Relaxed point defects in Sc2Se2S (C2/m)

Each is one defect in a periodic cell, named by the atoms that it adds and removes. Nearby atoms may have rearranged, and its site needn't be the most stable one. Unless it was free, the lattice is the bulk crystal's, which may come from another functional.

One interstitial Co atom (CoS10Sc20Se20, charge +3, atomic moments summing to 2 μB), loosely relaxed in r2SCAN:
51
Lattice="8.4559 0 -6.1765 0 -11.4581 0 -7.8549 -5.7291 -6.2158" pbc="T T T"
S 1.621 -11.444 -10.957
Se 1.619 -15.359 -10.815
Se 1.616 -7.522 -10.816
Co 0.275 -5.731 -9.781
Sc -3.612 -17.166 -9.303
Sc -0.359 -11.44 -9.293
Sc 3.166 -5.707 -9.272
Se -2.415 -15.283 -7.772
Se -5.702 -13.343 -7.774
Se 0.85 -13.327 -7.773
Se 0.85 -9.555 -7.771
Se -5.7 -9.536 -7.77
Se -2.415 -7.6 -7.778
S -2.349 -11.434 -7.652
Se 4.126 -7.6 -7.748
S -5.557 -5.709 -7.696
Se 4.124 -3.819 -7.746
S 4.203 -11.433 -7.588
S 0.97 -5.701 -7.644
Sc -4.58 -15.275 -6.222
Sc -1.328 -13.288 -6.208
Sc -4.602 -11.441 -6.226
Sc 1.937 -11.441 -6.193
Sc -1.323 -9.586 -6.202
Sc 5.211 -9.521 -6.212
Sc -4.581 -7.602 -6.231
Sc 1.934 -7.649 -6.172
Sc 8.429 -7.54 -6.19
Sc -1.329 -5.712 -6.192
Sc 8.434 -3.883 -6.188
Sc 1.943 -3.762 -6.161
Sc 5.203 -1.895 -6.217
Sc 5.204 -5.709 -6.121
S -0.318 -11.44 -4.757
S 6.254 -11.439 -4.794
S -3.514 -5.712 -4.819
S 2.923 -5.711 -4.794
Se -3.526 -9.533 -4.654
Se -3.524 -13.342 -4.649
Se 3.049 -9.557 -4.623
Se -0.239 -7.598 -4.638
Se 6.287 -7.615 -4.601
Se -0.24 -3.819 -4.641
Se 6.287 -3.8 -4.602
Se 3.052 -1.858 -4.617
Sc -2.339 -11.434 -3.148
Sc 0.958 -5.709 -3.117
Se -1.104 -9.51 -1.633
Se -1.104 -1.91 -1.628
S -1.04 -5.709 -1.452
Sc 0.08 -11.431 -0.32

One interstitial Co atom (CoS10Sc20Se20, charge +1, atomic moments summing to 1.9 μB), loosely relaxed in r2SCAN:
51
Lattice="8.4559 0 -6.1765 0 -11.4581 0 -7.8549 -5.7291 -6.2158" pbc="T T T"
S 1.611 -11.458 -10.951
Se 1.664 -15.342 -10.807
Se 1.664 -7.571 -10.815
Co 0.3 -5.729 -9.811
Sc -0.364 -11.458 -9.286
Sc -3.636 -5.727 -9.294
Sc 3.029 -5.724 -9.279
Se -2.423 -15.313 -7.768
Se -5.687 -13.355 -7.779
Se 0.852 -13.343 -7.761
Se -5.691 -9.563 -7.77
Se 0.849 -9.575 -7.757
Se -2.42 -7.603 -7.775
Se 4.12 -7.621 -7.747
S -5.593 -5.73 -7.663
Se 4.12 -3.837 -7.739
S -2.361 -11.459 -7.637
S 4.183 -11.46 -7.605
S 0.92 -5.732 -7.638
Sc -4.588 -15.304 -6.205
Sc -1.327 -13.314 -6.204
Sc -4.613 -11.459 -6.215
Sc 1.946 -11.457 -6.187
Sc -1.329 -9.602 -6.195
Sc 5.199 -9.561 -6.202
Sc -4.583 -7.613 -6.215
Sc 1.948 -7.641 -6.187
Sc -1.347 -5.729 -6.174
Sc 5.178 -5.728 -6.158
Sc 1.941 -3.817 -6.173
Sc 5.203 -1.896 -6.211
S -0.311 -11.458 -4.759
S 6.229 -11.456 -4.753
S -3.544 -5.729 -4.788
S 2.936 -5.73 -4.772
Se -3.515 -13.343 -4.651
Se -3.517 -9.573 -4.646
Se 3.034 -9.573 -4.62
Se -0.227 -7.614 -4.643
Se 6.291 -7.616 -4.62
Se -0.23 -3.844 -4.635
Se 6.287 -3.842 -4.612
Se 3.042 -1.885 -4.631
Sc -2.31 -11.458 -3.115
Sc 0.961 -5.73 -3.108
Se -1.101 -9.553 -1.597
Se -1.097 -1.906 -1.607
S -1.039 -5.73 -1.445
Sc 0.061 -11.461 -0.168
Sc -0.01 -7.572 -0.025
Sc -0.014 -3.887 -0.013

One interstitial Co atom (CoS10Sc20Se20, charge -1, atomic moments summing to 1.9 μB), loosely relaxed in r2SCAN:
51
Lattice="8.4559 0 -6.1765 0 -11.4581 0 -7.8549 -5.7291 -6.2158" pbc="T T T"
Sc 0.59 -17.159 -12.357
Sc 0.587 -9.534 -12.378
S 1.624 -11.424 -10.955
Se 1.686 -15.264 -10.8
Se 1.689 -7.586 -10.798
Co 3.57 -11.443 -9.797
Sc -0.374 -11.422 -9.28
Sc 2.883 -5.7 -9.265
Se -2.45 -15.271 -7.755
Se 0.842 -13.325 -7.761
Se -2.446 -7.597 -7.757
S -2.359 -11.421 -7.652
Se 0.823 -9.536 -7.75
Se 4.086 -7.595 -7.745
Se 4.084 -3.809 -7.732
S 4.162 -11.435 -7.604
S -5.646 -5.7 -7.643
S 0.886 -5.693 -7.619
Sc -4.567 -11.426 -6.363
Sc -4.628 -15.297 -6.207
Sc -1.332 -13.297 -6.213
Sc 1.91 -11.435 -6.172
Sc -1.335 -9.563 -6.179
Sc -4.628 -7.563 -6.221
Sc 1.914 -7.56 -6.186
Sc -1.356 -5.7 -6.19
Sc 5.175 -5.699 -6.17
Sc 1.91 -3.832 -6.167
Sc 5.197 -1.887 -6.169
Sc 5.188 -9.521 -6.144
S -0.291 -11.441 -4.765
S 6.198 -11.435 -4.752
S -3.597 -5.7 -4.77
S 2.936 -5.706 -4.735
Se -3.53 -13.292 -4.62
Se -3.546 -9.574 -4.615
Se 3.009 -9.538 -4.611
Se -0.263 -7.593 -4.631
Se 6.288 -7.589 -4.6
Se -0.275 -3.809 -4.616
Se 6.268 -3.816 -4.591
Se 3.011 -1.86 -4.616
Sc -2.182 -11.446 -3.063
Sc 4.213 -11.441 -3.09
Sc 0.93 -5.687 -3.099
Se 2.137 -7.61 -1.593
Se 2.132 -3.792 -1.592
Se -1.075 -1.868 -1.551
Se -1.1 -9.529 -1.543
S -1.034 -5.698 -1.401
Sc -0.007 -7.593 -0.01

One interstitial Co atom (CoS10Sc20Se20, atomic moments summing to 1.2 μB), loosely relaxed in r2SCAN:
51
Lattice="8.4559 0 -6.1765 0 -11.4581 0 -7.8549 -5.7291 -6.2158" pbc="T T T"
S 1.607 -11.457 -10.965
Se 1.661 -15.332 -10.812
Se 1.678 -7.588 -10.814
Co 0.315 -5.739 -9.811
Sc -3.621 -17.179 -9.302
Sc -0.363 -11.459 -9.282
Sc 3.026 -5.743 -9.263
Se -2.421 -15.3 -7.767
Se -5.687 -13.354 -7.78
Se 0.846 -13.35 -7.764
Se -5.687 -9.572 -7.777
Se -2.406 -7.618 -7.783
Se 0.842 -9.566 -7.747
Se 4.137 -7.624 -7.745
S -5.597 -5.722 -7.672
Se 4.113 -3.828 -7.741
S 4.184 -11.456 -7.598
S -2.36 -11.449 -7.636
S 0.919 -5.731 -7.622
Sc -4.582 -15.321 -6.198
Sc -1.331 -13.313 -6.208
Sc -4.607 -11.459 -6.21
Sc 1.932 -11.456 -6.194
Sc -1.337 -9.595 -6.185
Sc 5.196 -9.563 -6.184
Sc -4.581 -7.596 -6.234
Sc 1.95 -7.637 -6.19
Sc -1.337 -5.733 -6.187
Sc 5.192 -5.729 -6.163
Sc 1.944 -3.824 -6.163
Sc 5.2 -1.891 -6.209
S -0.308 -11.465 -4.759
S 6.23 -11.45 -4.764
S -3.543 -5.741 -4.788
S 2.944 -5.733 -4.77
Se -3.513 -13.35 -4.657
Se -3.526 -9.569 -4.64
Se 3.018 -9.573 -4.614
Se -0.234 -7.614 -4.64
Se 6.297 -7.608 -4.608
Se -0.236 -3.841 -4.63
Se 6.296 -3.841 -4.612
Se 3.035 -1.885 -4.622
Sc -2.313 -11.445 -3.126
Sc 0.965 -5.739 -3.103
Se -1.113 -9.557 -1.611
Se -1.109 -1.903 -1.61
S -1.04 -5.73 -1.442
Sc 0.051 -11.455 -0.168
Sc -0.015 -7.589 -0.029
Sc -0.014 -3.87 -0.015

One interstitial Co atom (CoS10Sc20Se20, charge +2, atomic moments summing to 2.7 μB), loosely relaxed in r2SCAN:
51
Lattice="8.4559 0 -6.1765 0 -11.4581 0 -7.8549 -5.7291 -6.2158" pbc="T T T"
S 1.623 -11.461 -10.959
Se 1.624 -15.388 -10.806
Se 1.622 -7.536 -10.813
Co 0.264 -5.77 -9.764
Sc -3.625 -17.184 -9.304
Sc -0.362 -11.459 -9.294
Sc 3.162 -5.722 -9.257
Se -2.42 -15.318 -7.765
Se -5.706 -13.354 -7.763
Se 0.842 -13.339 -7.762
Se -5.708 -9.563 -7.756
Se 0.841 -9.581 -7.756
Se -2.416 -7.603 -7.778
Se 4.122 -7.613 -7.734
S -5.564 -5.73 -7.681
Se 4.116 -3.84 -7.728
S -2.347 -11.457 -7.643
S 4.194 -11.453 -7.587
S 0.964 -5.725 -7.631
Sc -4.581 -15.286 -6.212
Sc -1.331 -13.309 -6.2
Sc -4.599 -11.46 -6.219
Sc 1.941 -11.46 -6.187
Sc -1.331 -9.606 -6.191
Sc 5.203 -9.543 -6.205
Sc 1.93 -7.669 -6.158
Sc -4.574 -7.63 -6.227
Sc 8.423 -7.557 -6.187
Sc -1.332 -5.731 -6.172
Sc 8.42 -3.906 -6.181
Sc 5.2 -1.911 -6.215
Sc 5.203 -5.727 -6.115
Sc 1.932 -3.781 -6.142
S -0.318 -11.457 -4.754
S 6.239 -11.458 -4.78
S -3.521 -5.73 -4.811
S 2.931 -5.73 -4.787
Se -3.526 -13.357 -4.643
Se -3.53 -9.558 -4.643
Se 3.043 -9.575 -4.618
Se -0.24 -7.615 -4.629
Se 6.281 -7.633 -4.599
Se -0.243 -3.843 -4.626
Se 6.279 -3.82 -4.595
Se 3.047 -1.879 -4.618
Sc -2.342 -11.454 -3.142
Sc 0.961 -5.73 -3.115
Se -1.111 -9.536 -1.625
Se -1.108 -1.919 -1.623
S -1.042 -5.731 -1.45
Sc 0.076 -11.448 -0.317
